Hexagonal RbBa2PCl2 from first principles

The formula and the starting structure were drawn at random, so another structure may well be more stable.

We optimised the atoms and lattice with plane-wave PBEsol in VASP, keeping the symmetry. We then ran the hybrid PBE0@PBE (GPAW) and r2SCAN (GPAW) on the result. For comparison we relaxed it with the machine-learned potential PET-OMAD-S.

The formation energy's elemental references include orthorhombic P.

{"space_group": "P-6m2 (No. 187)", "abc_angstrom": [4.47, 4.47, 12.045], "angles": [90, 90, 120], "sites": [["P", "1e", 0.6667, 0.3333, 0], ["Cl", "2h", 0.3333, 0.6667, 0.3312], ["Rb", "1b", 0, 0, 0.5], ["Ba", "2g", 0, 0, 0.1491]]}

Rb has 6 Cl at 3.29 Å.

Property | Method and value
Band gap (eV) | PBEsol gives 1.31, PBE0@PBE gives 2.79, r2SCAN gives 1.58
Formation energy (eV/atom) | PBEsol gives −1.687, PET-OMAD-S gives −1.687
Volume per atom (Å³) | PBEsol gives 34.73, PET-OMAD-S gives 34.49
Mean static permittivity | PBEsol gives 13.2
Bulk modulus (GPa) | PBEsol gives 25, PET-OMAD-S gives 26
Harmonic-mean electron mass (m_e) | PBEsol gives 0.350, r2SCAN gives 0.419
Harmonic-mean hole mass (m_e) | r2SCAN gives 3.87
Mean electronic permittivity | PBEsol gives 4.74
Shear modulus (GPa) | PBEsol gives 12, PET-OMAD-S gives 15

In PBEsol the gap is nearly direct; the valence edge is mainly P p; the conduction edge is mainly Cl s, Rb s and Ba s.

At 0 K, PBEsol finds no imaginary vibration at the zone centre.

Computing times, on virtual CPUs of a shared server
Method | k-points | One run
PBEsol (VASP) | 6×6×2 | not given
r2SCAN (GPAW) | 6×6×2 | 1.8 min on 2 CPUs
PBE0@PBE (GPAW) | 4×4×1 | 30 s on 2 CPUs
PET-OMAD-S | n/a | under 1 s on 1 CPU
One run is the wall time to compute the 6-atom cell from scratch, at fixed geometry with those k-points, plus any analysis of its bands, orbitals and charges, which differs between methods.